Relaxed structures from a DFT study of one N2 molecule in hydrogenated amorphous silicon carbonitride (SiCN:H) with 39% H (modelled as Si36N22C28H54)

They can include metastable forms, forms that only their symmetry keeps from distorting, and reference structures, such as a clean host or a free molecule. Many lattices were held, and may come from another functional. Learned potentials proposed many of the starting structures, and made any amorphous part.

A cell of the film with one added N2 (28 C, 54 H, 24 N and 36 Si atoms), relaxed in r2SCAN+rVV10:
142
Lattice="11.5256 -0.1591 -0.205 -0.1579 11.5632 0.3042 -0.2046 0.3051 11.4798" pbc="T T T"
C 0.494 6.882 0.188
H 10.507 9.03 0.237
H -0.012 3.512 0.306
C 5.902 3.803 0.265
C 5.531 7.566 0.345
Si 0.406 8.77 0.297
Si 5.952 1.952 0.372
H 8.147 1.095 0.522
H 1.491 6.594 0.547
H 4.91 4.163 0.57
H 5.332 6.54 0.693
Si 10.765 5.555 0.763
H 6.642 4.279 0.919
C -0.055 3.994 1.292
N 2.239 2.071 1.54
H 10.666 3.309 1.629
N 5.705 10.342 1.574
N 1.251 9.403 1.704
Si 2.95 9.663 1.695
H 2.583 4.605 1.798
Si 5.617 8.618 1.932
N 5.629 1.457 1.977
H 8.984 6.104 2.026
H 7.868 8.376 2.069
Si 1.542 3.601 2.17
N 9.991 6.193 2.175
H 9.993 9.046 2.165
H 3.606 7.347 2.287
H 4.99 2.159 2.352
H 1.473 6.316 2.648
N 3.352 11.145 2.574
C 3.894 8.333 2.7
Si 5.087 11.401 2.748
H 0.028 0.49 2.838
Si 2.486 0.866 2.809
H 7.57 5.348 2.807
N 7.108 8.335 2.751
H 4.65 4.797 3.064
C 10.47 8.907 3.141
H 6.706 2.746 3.275
Si 0.637 9.72 3.309
H 8.293 0.952 3.408
H 9.054 3.499 3.645
Si 10.273 7.107 3.619
C 0.729 11.59 3.653
H 9.907 9.534 3.828
Si 1.492 5.819 4.046
N 3.332 1.74 4.095
C 1.222 3.929 4.109
C 6.257 2.87 4.26
Si 7.899 5.512 4.251
H 0.72 0.179 4.426
Si 5.255 4.424 4.372
Si 3.136 8.203 4.439
Si 7.612 8.546 4.383
Si 7.639 0.138 4.47
N 1.478 8.759 4.491
C 5.66 11.317 4.471
Si 5.018 1.443 4.632
C 9.045 3.965 4.648
C 8.736 7.104 4.657
N 2.873 6.486 4.853
N 8.218 10.14 4.86
Si 10.987 4.399 4.984
N 6.322 5.646 4.974
C -0.018 6.414 4.956
Si 2.555 2.985 5.16
N 6.215 8.394 5.338
H 9.076 10.15 5.405
Si 7.667 2.883 5.536
C 4.025 4.07 5.69
H 9.074 7.002 5.697
Si 5.418 9.885 5.713
N 7.772 1.139 5.947
Si 0.728 7.941 5.872
C 3.754 9.213 5.896
H 2.989 9.983 5.969
Si 6.04 6.887 6.149
H 9.977 8.816 6.063
Si 3.364 5.632 6.32
H 2.346 11.409 6.303
C 4.879 1.4 6.414
H 11.291 3.913 6.352
C 10.97 8.857 6.498
H -0.198 10.054 6.727
Si 3.18 0.757 6.947
H 0.99 1.939 6.906
C 2.041 2.26 6.892
Si 5.053 3.173 6.973
N 4.53 6.721 6.967
Si 6.45 0.707 7.05
C 6.891 3.654 7.066
H 7.027 4.733 7.093
H 7.118 6.792 7.168
N 1.87 7.791 7.237
Si 3.588 8.132 7.392
C 6.066 10.457 7.356
H 10.864 8.535 7.538
N 2.325 5.046 7.594
H 6.96 9.878 7.617
H 7.292 3.255 8
H 1.349 7.676 8.104
H 1.874 5.733 8.184
Si 2.549 3.463 8.293
N 4.243 3.106 8.509
N 6.344 1.32 8.688
Si 4.916 10.3 8.799
H 8.973 11.213 8.782
N 4.147 8.726 8.935
C 3.459 11.562 8.882
Si 4.641 1.545 9.167
N 8.148 8.328 9.198
H 9.583 1.146 9.312
N 9.242 8.151 9.3
C 9.045 0.197 9.424
H 0.983 8.917 9.444
H -0.135 10.26 9.603
Si 7.273 0.507 9.892
H 9.489 5.367 10.03
C 1.996 3.445 10.125
C 0.737 9.781 10.066
H 0.9 3.444 10.209
Si 2.203 10.93 10.228
C 6.007 10.582 10.301
H 2.328 4.443 10.466
H 9.388 11.166 10.504
H 0.289 6.931 10.595
N 1.648 0.702 10.746
H 5.873 4.443 10.716
H 2.898 7.279 10.679
Si 3.899 8.378 10.656
H 6.457 9.674 10.7
H 0.645 0.679 10.894
C 4.372 1.404 10.973
H 8.379 6.293 11.05
C 9.143 5.509 11.06
N 7.221 1.524 11.296
Si 2.544 2.039 11.33
H 6.294 7.81 11.311
H 8.647 4.577 11.358
C 3.289 9.982 11.401
Si 4.755 11.096 11.549

A cell of the film with one added N2 (28 C, 54 H, 24 N and 36 Si atoms), relaxed in r2SCAN+rVV10:
142
Lattice="11.5256 -0.1591 -0.205 -0.1579 11.5632 0.3042 -0.2046 0.3051 11.4798" pbc="T T T"
H 11.462 3.352 0.09
C 0.601 6.898 0.234
H 10.497 8.954 0.236
C 5.963 3.775 0.25
Si 0.418 8.774 0.307
Si 5.982 1.924 0.362
C 5.499 7.551 0.352
H 8.163 1.034 0.515
H 4.982 4.153 0.569
Si 10.81 5.606 0.741
H 5.28 6.532 0.707
H 1.58 6.643 0.654
H 6.717 4.237 0.899
C 11.437 3.851 1.067
N 2.228 2.076 1.538
H 10.623 3.358 1.623
N 5.687 10.33 1.574
N 1.232 9.44 1.717
Si 2.934 9.676 1.702
H 2.553 4.611 1.766
Si 5.594 8.609 1.935
N 5.654 1.445 1.971
H 8.999 6.138 1.979
H 7.845 8.363 2.059
Si 1.517 3.607 2.151
N 10.003 6.218 2.15
H 9.982 9.073 2.173
H 5.031 2.162 2.346
H 3.573 7.355 2.294
H 1.484 6.323 2.649
N 3.346 11.159 2.571
C 3.868 8.339 2.707
N 7.09 8.326 2.746
Si 5.083 11.398 2.745
Si 2.48 0.877 2.811
H 7.575 5.338 2.806
H 0.021 0.51 2.865
H 4.655 4.797 3.063
C 10.457 8.925 3.149
H 6.709 2.743 3.279
Si 0.621 9.74 3.327
H 8.284 0.946 3.403
H 9.053 3.491 3.65
Si 10.269 7.118 3.606
C 0.725 11.608 3.673
H 9.889 9.542 3.842
Si 1.49 5.822 4.042
N 3.331 1.745 4.097
C 1.216 3.931 4.093
Si 7.901 5.507 4.25
C 6.257 2.867 4.262
H 0.728 0.199 4.447
Si 5.258 4.423 4.374
Si 3.116 8.211 4.448
Si 7.599 8.538 4.376
Si 7.628 0.132 4.464
N 1.457 8.772 4.511
C 5.649 11.312 4.47
Si 5.014 1.44 4.633
C 8.733 7.102 4.646
C 9.048 3.96 4.651
C -0.025 6.417 4.94
N 2.864 6.49 4.859
N 8.201 10.132 4.859
Si 10.99 4.403 4.966
N 6.328 5.639 4.984
Si 2.55 2.99 5.155
N 6.202 8.386 5.33
H 9.036 10.138 5.439
Si 7.669 2.875 5.54
C 4.022 4.071 5.687
H 9.076 7.008 5.684
Si 5.411 9.878 5.711
N 7.767 1.128 5.942
Si 0.71 7.929 5.883
C 3.743 9.215 5.903
H 9.982 8.843 6.023
H 2.982 9.988 5.98
Si 6.039 6.885 6.154
H 11.335 3.938 6.324
Si 3.362 5.632 6.321
H 2.337 11.415 6.304
C 4.878 1.394 6.416
C 10.927 8.783 6.55
Si 3.174 0.761 6.948
H 0.989 1.949 6.915
C 2.04 2.269 6.897
Si 6.45 0.693 7.05
Si 5.05 3.168 6.967
N 4.526 6.721 6.969
H -0.214 9.951 6.951
C 6.885 3.646 7.067
H 7.029 4.724 7.104
H 7.115 6.813 7.181
N 1.86 7.782 7.241
Si 3.577 8.127 7.392
C 6.059 10.443 7.357
H 10.703 8.325 7.523
N 2.331 5.046 7.604
H 6.951 9.862 7.628
N 9.928 2.715 8.03
H 7.266 3.238 8.003
H 1.346 7.664 8.112
H 1.91 5.738 8.21
Si 2.562 3.466 8.304
N 4.256 3.098 8.509
N 6.361 1.295 8.692
H 9.033 11.564 8.679
Si 4.894 10.29 8.793
N 4.126 8.721 8.934
C 3.451 11.563 8.881
N 10.192 3.016 9.069
Si 4.653 1.536 9.166
H 0.948 8.94 9.439
H -0.165 10.288 9.625
C 8.851 11.505 9.759
Si 7.268 0.442 9.893
H 9.759 0.565 9.951
H 9.668 5.493 9.951
C 2.057 3.478 10.149
C 0.712 9.801 10.071
H 9.016 10.467 10.069
Si 2.189 10.939 10.228
H 0.972 3.566 10.281
C 5.972 10.548 10.299
H 2.483 4.448 10.467
N 1.648 0.726 10.734
H 5.925 4.414 10.7
H 0.457 6.915 10.651
H 2.884 7.269 10.66
Si 3.876 8.374 10.655
H 6.427 9.634 10.68
H 8.777 6.774 10.78
C 9.26 5.798 10.921
H 0.663 0.667 10.97
C 4.383 1.394 10.973
H 8.482 5.072 11.185
N 7.243 1.474 11.285
Si 2.559 2.048 11.333
H 6.265 7.772 11.326
C 3.262 9.977 11.404
Si 4.736 11.08 11.549

A cell of the film with one added N2 (28 C, 54 H, 24 N and 36 Si atoms), relaxed in r2SCAN+rVV10:
142
Lattice="11.5256 -0.1591 -0.205 -0.1579 11.5632 0.3042 -0.2046 0.3051 11.4798" pbc="T T T"
C 5.899 3.794 0.235
C 0.602 6.901 0.243
H 10.506 8.967 0.232
Si 5.943 1.944 0.348
H -0.037 3.53 0.3
Si 0.427 8.778 0.312
C 5.521 7.559 0.353
N 10.638 0.724 0.489
H 4.907 4.161 0.534
H 8.053 1.005 0.556
H 5.311 6.538 0.707
H 1.582 6.645 0.661
Si 10.815 5.608 0.753
H 6.636 4.263 0.898
C 11.447 3.86 1.077
N 10.038 0.076 1.167
N 2.197 2.053 1.542
H 10.624 3.361 1.614
N 5.699 10.339 1.571
N 1.24 9.444 1.724
Si 2.943 9.676 1.704
H 2.566 4.585 1.793
Si 5.609 8.617 1.936
N 5.657 1.456 1.962
H 9.002 6.14 1.991
H 7.86 8.399 2.064
Si 1.513 3.593 2.167
N 10.007 6.217 2.162
H 10.015 9.027 2.162
H 3.59 7.355 2.287
H 5.055 2.174 2.364
N 3.358 11.158 2.571
H 1.479 6.308 2.659
C 3.881 8.338 2.706
N 7.104 8.34 2.75
Si 5.093 11.407 2.742
Si 2.488 0.869 2.821
H 7.579 5.346 2.807
H 4.654 4.799 3.069
H 0.03 0.545 3.228
C 10.469 8.912 3.151
H 6.719 2.75 3.281
Si 0.634 9.729 3.341
H 8.292 0.96 3.418
Si 10.277 7.11 3.622
H 9.051 3.492 3.651
H 9.879 9.543 3.811
C 0.792 11.573 3.79
N 3.346 1.756 4.088
C 1.212 3.919 4.11
Si 1.49 5.81 4.054
C 6.261 2.871 4.262
Si 7.903 5.511 4.252
Si 5.259 4.425 4.379
Si 3.127 8.196 4.448
Si 7.609 8.544 4.381
Si 7.636 0.139 4.472
N 1.466 8.744 4.51
C 5.658 11.319 4.468
Si 5.021 1.447 4.632
C 9.045 3.961 4.652
C 8.737 7.104 4.656
N 2.871 6.478 4.86
N 8.213 10.14 4.862
H 0.855 11.603 4.889
Si 10.985 4.389 4.989
N 6.33 5.642 4.985
C -0.022 6.401 4.96
Si 2.557 2.985 5.158
N 6.21 8.39 5.333
H 9.064 10.151 5.418
Si 7.666 2.882 5.542
C 4.027 4.067 5.694
H 9.073 7.007 5.696
Si 5.414 9.881 5.709
Si 0.721 7.918 5.89
C 3.751 9.207 5.901
N 7.769 1.137 5.95
H 10 8.849 6.015
H 2.983 9.974 5.978
Si 6.044 6.887 6.156
Si 3.366 5.626 6.326
H 2.363 11.403 6.297
C 4.879 1.398 6.413
H 11.287 3.903 6.357
C 10.941 8.782 6.549
Si 3.184 0.753 6.944
H 0.989 1.929 6.895
C 2.039 2.252 6.888
Si 5.051 3.168 6.979
N 4.533 6.716 6.971
H -0.195 9.947 6.954
Si 6.446 0.701 7.05
C 6.889 3.651 7.074
H 7.027 4.73 7.105
H 7.12 6.814 7.183
N 1.872 7.776 7.247
Si 3.588 8.123 7.395
C 6.066 10.448 7.353
H 10.706 8.324 7.519
N 2.323 5.038 7.596
H 6.961 9.867 7.615
H 7.29 3.248 8.006
H 1.36 7.665 8.12
H 1.867 5.723 8.183
Si 2.541 3.454 8.294
N 4.234 3.096 8.512
H 8.82 11.22 8.621
N 6.33 1.312 8.688
Si 4.911 10.289 8.793
N 4.146 8.717 8.937
C 3.458 11.547 8.873
Si 4.628 1.533 9.166
H 9.616 1.004 9.271
H 0.951 8.909 9.447
H -0.15 10.267 9.615
C 8.837 11.666 9.623
Si 7.262 0.485 9.876
H 9.667 5.337 10.003
C 1.978 3.437 10.126
C 0.724 9.78 10.067
H 0.881 3.426 10.205
Si 2.201 10.919 10.217
C 5.995 10.564 10.297
H 9.315 10.944 10.293
H 2.299 4.437 10.468
N 1.644 0.695 10.718
H 5.878 4.435 10.688
H 8.838 6.741 10.689
H 0.455 6.92 10.66
H 2.905 7.264 10.666
Si 3.895 8.37 10.658
H 6.456 9.656 10.685
H 0.632 0.729 10.758
C 9.27 5.761 10.933
C 4.353 1.392 10.973
N 7.213 1.512 11.272
Si 2.525 2.028 11.328
H 8.454 5.107 11.26
H 6.288 7.789 11.327
C 3.275 9.974 11.403
Si 4.745 11.085 11.546

A cell of the film with one added N2 (28 C, 54 H, 24 N and 36 Si atoms), relaxed in r2SCAN+rVV10:
142
Lattice="11.5256 -0.1591 -0.205 -0.1579 11.5632 0.3042 -0.2046 0.3051 11.4798" pbc="T T T"
C 0.655 6.841 0.243
H 10.521 8.878 0.233
H -0.026 3.454 0.32
C 5.901 3.74 0.346
Si 0.447 8.715 0.311
Si 5.964 1.896 0.399
C 5.53 7.545 0.376
H 8.192 1.102 0.499
H 5.357 6.508 0.703
H 1.637 6.601 0.663
H 4.95 4.09 0.77
Si 10.867 5.55 0.757
H 6.71 4.212 0.916
C -0.057 3.953 1.297
N 2.246 2.031 1.55
H 10.648 3.31 1.646
N 5.697 10.303 1.587
N 1.25 9.389 1.723
Si 2.95 9.632 1.71
H 2.573 4.565 1.797
H 9.043 6.132 1.948
N 5.625 1.403 1.997
H 7.864 8.379 2.036
Si 5.608 8.584 1.955
Si 1.54 3.556 2.177
N 10.044 6.178 2.15
H 9.999 9.025 2.172
H 3.603 7.313 2.308
H 4.984 2.11 2.358
N 3.35 11.107 2.593
H 1.484 6.275 2.664
C 3.884 8.301 2.721
N 7.123 8.313 2.735
Si 2.487 0.83 2.825
H 7.611 5.308 2.752
Si 5.083 11.355 2.764
H 0.027 0.465 2.865
H 4.598 4.702 3.05
C 10.471 8.882 3.151
H 6.706 2.697 3.273
Si 0.635 9.696 3.33
H 8.29 0.918 3.406
H 9.061 3.449 3.636
Si 10.286 7.076 3.611
C 0.73 11.564 3.677
H 9.906 9.505 3.839
N 3.335 1.703 4.11
C 1.224 3.888 4.117
Si 1.496 5.778 4.059
Si 7.901 5.475 4.202
C 6.258 2.828 4.257
Si 5.242 4.371 4.351
Si 7.626 8.52 4.364
Si 7.642 0.104 4.471
H 0.727 0.152 4.451
Si 3.124 8.176 4.457
N 1.464 8.732 4.523
C 5.662 11.281 4.482
Si 5.023 1.405 4.638
C 9.044 3.929 4.632
C 8.737 7.063 4.633
N 6.308 5.614 4.896
N 2.873 6.454 4.864
N 8.226 10.108 4.866
Si 10.983 4.361 4.983
C -0.018 6.374 4.96
Si 2.559 2.949 5.172
N 6.206 8.373 5.286
H 9.077 10.121 5.421
Si 7.669 2.85 5.528
C 4.033 4.033 5.693
H 9.071 6.949 5.672
Si 5.422 9.852 5.712
N 7.78 1.108 5.945
Si 0.724 7.89 5.898
C 3.756 9.187 5.907
H 9.985 8.781 6.048
H 2.992 9.957 5.99
Si 6.044 6.857 6.069
Si 3.381 5.599 6.324
H 2.349 11.38 6.318
C 4.891 1.363 6.422
H 11.28 3.874 6.352
C 10.935 8.733 6.569
H 1.002 1.909 6.93
C 2.052 2.231 6.91
N 4.559 6.698 6.939
Si 3.191 0.725 6.959
Si 5.064 3.137 6.976
H 7.024 4.716 7.043
H 7.176 6.766 7.013
H -0.217 9.906 6.968
Si 6.465 0.667 7.054
C 6.896 3.635 7.052
N 1.886 7.747 7.25
Si 3.604 8.097 7.393
C 6.081 10.412 7.359
H 10.721 8.274 7.543
N 2.359 5.018 7.614
H 6.974 9.83 7.625
H 7.307 3.265 7.993
H 1.377 7.627 8.124
H 1.913 5.704 8.207
Si 2.572 3.432 8.31
N 4.264 3.067 8.517
N 6.364 1.282 8.691
Si 4.926 10.261 8.802
N 4.159 8.687 8.941
H 8.976 11.058 8.862
C 3.472 11.525 8.89
Si 4.661 1.508 9.175
H 9.595 1.058 9.259
N 6.089 5.988 9.344
N 6.882 6.768 9.339
H 0.973 8.892 9.441
H -0.143 10.234 9.634
C 8.895 11.687 9.755
Si 7.283 0.463 9.902
H 9.737 5.271 10.004
C 2.029 3.421 10.144
C 0.737 9.75 10.077
H 0.934 3.446 10.238
Si 2.209 10.895 10.234
C 6.015 10.539 10.308
H 2.389 4.41 10.483
H 9.394 11.158 10.578
N 1.659 0.673 10.746
H 8.967 6.715 10.666
H 0.511 6.854 10.661
H 2.933 7.227 10.673
Si 3.91 8.344 10.666
H 6.482 9.631 10.689
H 5.742 4.384 10.791
H 0.657 0.649 10.904
C 9.344 5.72 10.924
C 4.388 1.361 10.982
H 8.491 5.109 11.243
N 7.229 1.48 11.305
Si 2.56 2.003 11.34
H 6.311 7.83 11.382
C 3.287 9.943 11.411
Si 4.76 11.051 11.557

A cell of the film with one added N2 (28 C, 54 H, 24 N and 36 Si atoms), relaxed in r2SCAN+rVV10:
142
Lattice="11.5256 -0.1591 -0.205 -0.1579 11.5632 0.3042 -0.2046 0.3051 11.4798" pbc="T T T"
H 11.432 3.381 0.089
C 5.924 3.796 0.259
C 0.574 6.919 0.255
Si 0.384 8.794 0.324
H 10.463 8.973 0.253
Si 5.941 1.945 0.377
C 5.468 7.571 0.368
H 8.12 1.052 0.535
H 4.941 4.177 0.566
H 5.251 6.552 0.723
H 1.551 6.669 0.68
Si 10.776 5.634 0.757
H 6.674 4.258 0.912
C 11.396 3.873 1.071
N 2.186 2.094 1.55
H 10.578 3.375 1.617
N 5.651 10.35 1.588
N 1.198 9.458 1.734
Si 2.899 9.694 1.717
H 2.51 4.63 1.776
N 5.61 1.468 1.985
H 8.969 6.162 1.998
Si 5.561 8.63 1.951
H 7.813 8.394 2.076
Si 1.475 3.625 2.162
N 9.973 6.234 2.174
H 9.948 9.088 2.192
H 3.541 7.374 2.309
H 4.98 2.18 2.357
N 3.311 11.177 2.586
H 1.444 6.344 2.667
C 3.835 8.358 2.722
Si 2.443 0.895 2.824
H 7.541 5.361 2.818
N 7.058 8.351 2.763
Si 5.047 11.418 2.76
H -0.016 0.526 2.882
H 4.617 4.816 3.075
C 10.423 8.942 3.168
H 6.671 2.762 3.289
Si 0.588 9.757 3.344
H 8.251 0.967 3.421
Si 10.236 7.136 3.628
H 9.015 3.509 3.663
C 0.69 11.626 3.689
H 9.856 9.561 3.86
N 3.297 1.764 4.106
C 1.177 3.949 4.106
Si 1.453 5.84 4.059
C 6.22 2.886 4.273
Si 7.865 5.528 4.262
Si 5.22 4.443 4.386
Si 7.566 8.558 4.393
H 0.694 0.218 4.464
Si 7.595 0.153 4.481
Si 3.082 8.228 4.463
N 1.423 8.789 4.528
C 5.615 11.332 4.484
Si 4.979 1.46 4.645
C 9.009 3.98 4.663
C 8.697 7.121 4.664
N 2.829 6.507 4.872
N 8.168 10.153 4.877
Si 10.953 4.419 4.982
N 6.291 5.659 4.995
C -0.06 6.433 4.962
Si 2.514 3.007 5.166
N 6.169 8.405 5.348
H 9 10.157 5.462
Si 7.628 2.898 5.551
C 3.985 4.088 5.699
H 9.037 7.024 5.703
Si 5.377 9.897 5.727
Si 0.678 7.947 5.901
C 3.71 9.232 5.918
N 7.734 1.152 5.959
H 9.949 8.86 6.038
H 2.948 10.003 5.997
Si 6.003 6.903 6.168
H 11.284 3.942 6.341
Si 3.326 5.649 6.335
H 2.307 11.431 6.312
C 4.844 1.413 6.428
C 10.894 8.803 6.566
H 0.956 1.963 6.922
C 2.006 2.283 6.902
Si 3.14 0.777 6.958
Si 5.012 3.187 6.981
N 4.491 6.736 6.983
H -0.249 9.972 6.964
Si 6.415 0.715 7.065
C 6.847 3.666 7.079
H 6.99 4.744 7.119
H 7.079 6.827 7.195
N 1.828 7.799 7.258
Si 3.545 8.143 7.407
C 6.026 10.464 7.372
H 10.67 8.347 7.539
N 2.291 5.061 7.613
H 6.919 9.883 7.643
H 7.228 3.257 8.015
H 1.315 7.686 8.13
H 1.863 5.751 8.215
Si 2.519 3.479 8.31
N 10.435 2.627 8.357
N 4.214 3.115 8.521
N 6.322 1.316 8.708
H 9.017 11.66 8.704
Si 4.86 10.309 8.807
N 9.653 3.154 8.948
N 4.096 8.738 8.949
C 3.415 11.579 8.893
Si 4.613 1.555 9.179
H 0.908 8.954 9.455
H -0.2 10.306 9.64
C 8.814 11.532 9.774
Si 7.229 0.465 9.909
H 9.719 0.547 10.023
H 9.623 5.591 9.958
H 8.961 10.474 10.017
C 0.676 9.817 10.085
C 2.004 3.487 10.153
Si 2.153 10.953 10.24
H 0.915 3.555 10.276
C 5.936 10.569 10.314
H 2.408 4.464 10.476
N 1.611 0.737 10.75
H 5.898 4.429 10.708
H 0.433 6.933 10.673
H 2.855 7.285 10.674
Si 3.845 8.391 10.67
H 6.392 9.655 10.695
H 8.751 6.853 10.834
C 9.223 5.867 10.939
H 0.621 0.687 10.963
C 4.342 1.413 10.987
H 8.438 5.141 11.179
N 7.2 1.492 11.304
Si 2.517 2.063 11.344
H 6.234 7.793 11.343
C 3.226 9.994 11.418
Si 4.698 11.099 11.563

A cell of the film with one added N2 (28 C, 54 H, 24 N and 36 Si atoms), relaxed in r2SCAN+rVV10:
142
Lattice="11.5422 -0.4428 -0.017 -0.4551 11.1188 -0.7802 -0.0184 -0.7588 11.5805" pbc="T T T"
H 0.399 0.952 -0.069
Si 5.447 7.432 -0.051
Si 1.491 5.253 0.012
Si 2.518 2.321 0.069
N 11.319 4.273 0.096
Si 4.735 4.526 0.246
H 2.968 7.936 0.184
H 4.435 0.863 0.35
H 6.042 8.656 0.548
N 5.61 3.071 0.559
N 8.117 -0.078 0.691
H 1.501 6.562 0.722
Si 11.198 2.687 0.812
C 2.8 4.094 0.802
H 2.995 0.028 0.919
H 9.764 2.306 0.916
C 3.53 0.986 0.955
H 10.687 10.461 0.985
Si 7.699 5.467 1.086
C 5.782 5.93 1.053
H 8.407 7.75 1.409
H 1.352 0.018 1.821
C 8.512 6.858 2.046
Si 6.232 3.114 2.135
N 7.759 4.005 2.14
H 9.592 6.666 2.066
H 4.482 9.245 2.157
H 0.093 10.267 2.348
C 0.457 -0.009 2.437
C 0.43 3.161 2.493
Si 2.166 3.85 2.58
H 6.932 9.099 2.554
H 2.878 10.292 2.589
Si 4.037 1.333 2.713
H 9.388 0.973 2.9
N 5.874 1.596 2.904
Si 5.497 5.804 2.948
H -0.173 3.844 3.103
N 5.166 4.118 3.068
H 10.361 5 3.136
H 1.206 5.89 3.167
N 6.597 8.498 3.308
Si 0.114 1.563 3.396
N 3.109 2.667 3.422
Si 4.878 8.631 3.437
N 1.98 5.334 3.538
N 4.309 6.99 3.516
N 9.962 1.044 3.741
Si 7.762 7.282 3.714
N 3.558 0.078 3.763
Si 8.113 4.401 3.866
H -0.056 7.574 4.016
H 7.2 10.385 3.998
C 9.889 4.998 4.127
H 10.493 9.671 4.108
C 6.869 5.787 4.276
Si 4.295 3.394 4.424
Si 3.104 6.222 4.504
Si 6.512 1.619 4.57
H 0.841 1.621 4.678
H 10.384 4.21 4.711
N 9.001 7.683 4.825
N 4.244 9.561 4.78
Si 10.38 6.647 4.885
C 7.875 2.913 4.953
C 11.09 9.824 5.008
C 7.569 0.244 5.232
Si 9.048 1.366 5.153
H 9.051 8.597 5.25
H 0.025 9.326 5.305
Si 4.045 0.103 5.4
C 4.066 4.928 5.419
C 4.956 1.889 5.509
H 0.823 -0.171 5.551
N 2.539 7.395 5.716
Si 5.786 5.654 5.854
H 6.351 8.059 5.932
Si 3.932 8.456 6.129
H 11.169 1.634 6.207
H 1.021 4.509 6.187
H 7.224 0.098 6.264
H 2.994 0.171 6.444
C 5.553 7.466 6.403
C 10.209 1.258 6.613
H 7.875 9.713 6.559
C 11.001 6.655 6.658
Si 7.876 3.468 6.767
Si 1.317 6.86 6.919
C 1.466 5.034 7.043
H 10.713 7.665 6.999
Si 3.277 4.752 7.05
Si 10.684 -0.452 7.212
Si 5.168 2.677 7.175
C 8.722 9.875 7.231
N 9.494 3.957 7.26
C 6.288 4.336 7.256
H 7.766 2.143 7.46
H 5.712 7.562 7.48
H 4.449 10.353 7.549
C 3.725 9.531 7.639
N 3.615 3.201 7.694
H 8.952 8.928 7.731
Si 9.989 5.531 7.844
H 2.73 9.964 7.756
H 7.943 6.768 7.88
H 1.407 -0.289 7.968
Si 10.117 2.456 8.019
H 5.691 1.727 8.196
N 4.061 5.818 8.235
H -0.142 10.264 8.45
C 0.503 -0.026 8.534
N 8.672 6.399 8.486
N 1.807 7.345 8.533
N 0.249 2.869 8.619
H 3.961 8.976 8.55
Si 0.791 4.499 8.703
H 8.831 -0.542 8.783
Si 5.513 5.076 8.908
H 1.421 8.182 8.955
H 3.434 0.936 9.322
Si 3.364 3.327 9.398
C 10.893 5.043 9.35
Si 2.919 6.335 9.438
H 6.244 7.341 9.374
Si 0.942 1.508 9.481
H 8.209 2.4 9.713
C 9.303 2.362 9.696
C 2.8 1.667 9.829
C 2.141 4.681 9.881
H -0.243 6.358 9.897
C 6.348 6.394 9.933
N 4.852 3.923 10.09
Si 8.165 6.225 10.138
H 9.622 1.449 10.213
Si 9.998 3.924 10.56
H 3.845 8.237 10.695
C 3.679 7.175 10.945
H 8.735 7.382 10.889
N 8.532 4.769 11.098
C 0.633 1.249 11.35
H 6.077 1.908 11.346
N 7.435 -0.609 11.409
